Relaxed structures from a DFT study of the aqueous cleavage of the Al-O bond of Al(OH)2(H2O)-OSi(OH)3 (a cluster model of a silicate of Al) by H3PO4; 3 further explicit waters

They can include metastable forms and fragments. Learned potentials proposed many of the starting structures.

The reactants' complex (1 Al, 16 H, 14 O, 1 P and 1 Si atoms, singlet), relaxed in B3LYP-D4 in a continuum of water:
33
pbc="F F F"
O -0.445 1.967 1.421
Si 1.083 1.619 1.931
O 2.189 2.442 1.039
O 1.111 2.204 3.46
O 1.372 0.037 1.874
Al 1.137 -1.457 1.048
O 1.637 -2.913 1.824
O 1.881 -1.27 -0.606
O -0.64 -1.68 0.683
O -0.789 1.508 -1.234
P -1.849 0.514 -1.626
O -1.441 -0.943 -1.646
O -3.138 0.683 -0.704
O -2.389 0.961 -3.058
O 0.668 -2.307 -2.633
O -2.319 0.026 1.793
O 1.845 1.197 -1.42
H -0.605 1.871 0.444
H -1.709 0.797 1.894
H 1.848 1.96 4.038
H 2.547 -2.994 2.139
H 1.476 -1.793 -1.382
H -0.938 -1.467 -0.271
H -1.287 -1.167 1.252
H 1.953 -0.317 -0.949
H 2.264 2.127 0.11
H -2.854 -0.03 2.6
H -3.014 0.34 -3.471
H -0.174 -1.833 -2.413
H -2.976 0.423 0.244
H 0.454 -3.251 -2.596
H 2.24 1.412 -2.278
H 0.861 1.333 -1.509

The products' complex (1 Al, 16 H, 14 O, 1 P and 1 Si atoms, singlet), relaxed in B3LYP-D4 in a continuum of water:
33
pbc="F F F"
O 0.362 -0.882 4.432
Si 0.357 -0.696 2.811
O -0.939 -1.328 2.049
O 1.696 -1.386 2.2
O 0.284 0.939 2.566
Al -0.607 1.363 -1.076
O -2.136 1.882 -0.431
O -0.107 1.773 -2.689
O 0.703 1.877 0.097
O 0.123 -2.286 -2.485
P 0.14 -1.693 -1.038
O 1.527 -1.542 -0.479
O -0.669 -0.391 -1.039
O -0.692 -2.757 -0.216
O 0.26 -0.406 -4.241
O -3.002 0.175 1.486
O 2.921 0.762 -0.55
H 0.561 -1.75 4.816
H -1.746 -0.744 1.872
H 1.719 -1.488 1.211
H -2.306 2.821 -0.276
H 0.169 -1.57 -3.222
H 1.636 1.535 -0.152
H 0.548 1.605 1.045
H 0.003 2.687 -2.983
H -0.85 -2.414 0.708
H -3.31 0.689 2.248
H 0.118 0.441 -3.735
H -0.465 -0.448 -4.883
H -2.716 0.849 0.812
H 0.708 1.523 3.215
H 2.497 -0.132 -0.627
H 3.214 0.991 -1.445

An intermediate (1 Al, 16 H, 14 O, 1 P and 1 Si atoms, singlet), relaxed in B3LYP-D4 in a continuum of water:
33
pbc="F F F"
O 1.607 1.536 3.219
Si 1.042 1.238 1.7
O -0.493 1.852 1.606
O 2.049 2.11 0.746
O 1.039 -0.32 1.359
Al 0.723 -1.768 0.435
O 1.276 -3.404 0.766
O 2.326 -1.405 -0.693
O -0.827 -2.17 1.608
O -0.578 0.739 -2.12
P -1.23 -0.565 -1.779
O -0.367 -1.541 -0.991
O -2.612 -0.381 -1.047
O -1.631 -1.254 -3.154
O -1.17 2.985 -0.704
O -2.392 -0.016 1.531
O 2.047 1.006 -1.746
H 1.126 1.152 3.967
H -1.745 0.733 1.66
H 2.128 1.802 -0.189
H 2.108 -3.683 0.365
H 2.525 -2.061 -1.38
H -1.33 -2.972 1.397
H -1.489 -1.428 1.675
H 2.316 -0.514 -1.151
H -0.731 2.348 0.771
H -3.171 0.173 2.076
H -2.055 -2.126 -3.072
H -0.973 2.21 -1.286
H -2.57 -0.218 -0.05
H -0.564 3.683 -0.995
H 2.529 1.304 -2.532
H 1.085 0.951 -1.994

An intermediate (1 Al, 16 H, 14 O, 1 P and 1 Si atoms, singlet), relaxed in B3LYP-D4 in a continuum of water:
33
pbc="F F F"
O -0.024 0.469 3.107
Si -0.274 1.067 1.588
O 0.118 2.677 1.483
O -1.858 0.858 1.249
O 0.75 0.322 0.632
Al 1.094 -0.63 -0.787
O 2.459 -0.389 -1.841
O -0.169 -1.91 -1.171
O 2.068 -1.972 0.236
O -1.965 -0.718 -2.582
P -1.627 0.719 -2.329
O -2.389 1.503 -1.307
O -0.048 0.719 -1.912
O -1.655 1.468 -3.742
O 0.757 3.054 -1.219
O -1.015 -3.169 0.937
O 0.902 -2.139 2.635
H -0.666 0.653 3.81
H -0.48 3.329 1.878
H -2.138 1.107 0.327
H 2.338 0.214 -2.586
H -0.946 -1.597 -1.736
H 3.033 -1.877 0.263
H 1.714 3.162 -1.33
H -0.535 -2.431 -0.378
H -1.673 2.439 -3.679
H 0.303 1.661 -1.685
H 0.603 3.066 -0.246
H 1.752 -2.067 1.18
H -0.407 -2.842 1.643
H -1.899 -2.871 1.201
H 1.252 -2.62 3.401
H 0.624 -1.252 2.962

An intermediate (1 Al, 16 H, 14 O, 1 P and 1 Si atoms, singlet), relaxed in B3LYP-D4 in a continuum of water:
33
pbc="F F F"
O -2.314 1.883 -0.682
Si -1.581 2.186 0.744
O -1.783 3.768 1.078
O -2.139 1.355 2.019
O 0.029 1.766 0.594
Al 1.057 0.077 1.024
O 2.002 -1.645 1.335
O 2.4 0.935 1.745
O -0.351 -0.539 1.941
O 0.614 0.628 -3.067
P 0.355 -0.426 -2.052
O 0.743 -1.857 -2.613
O -1.205 -0.465 -1.735
O 1.105 -0.267 -0.732
O 0.742 -3.354 -0.365
O 1.015 2.897 -1.518
O -1.636 -2.132 0.223
H -2.022 1.075 -1.159
H -1.815 4.404 0.347
H -1.575 0.545 2.188
H 2.962 -1.629 1.196
H 2.317 1.896 1.793
H -2.526 -2.41 0.485
H -0.138 -1.117 2.687
H 1.645 -2.371 0.755
H 0.804 -2.539 -1.884
H -0.192 -3.154 -0.114
H 1.96 3.105 -1.461
H 0.833 -4.319 -0.342
H -1.272 -1.562 0.958
H 0.945 2.164 -2.178
H -1.465 -1.133 -1.019
H 0.486 2.233 -0.192
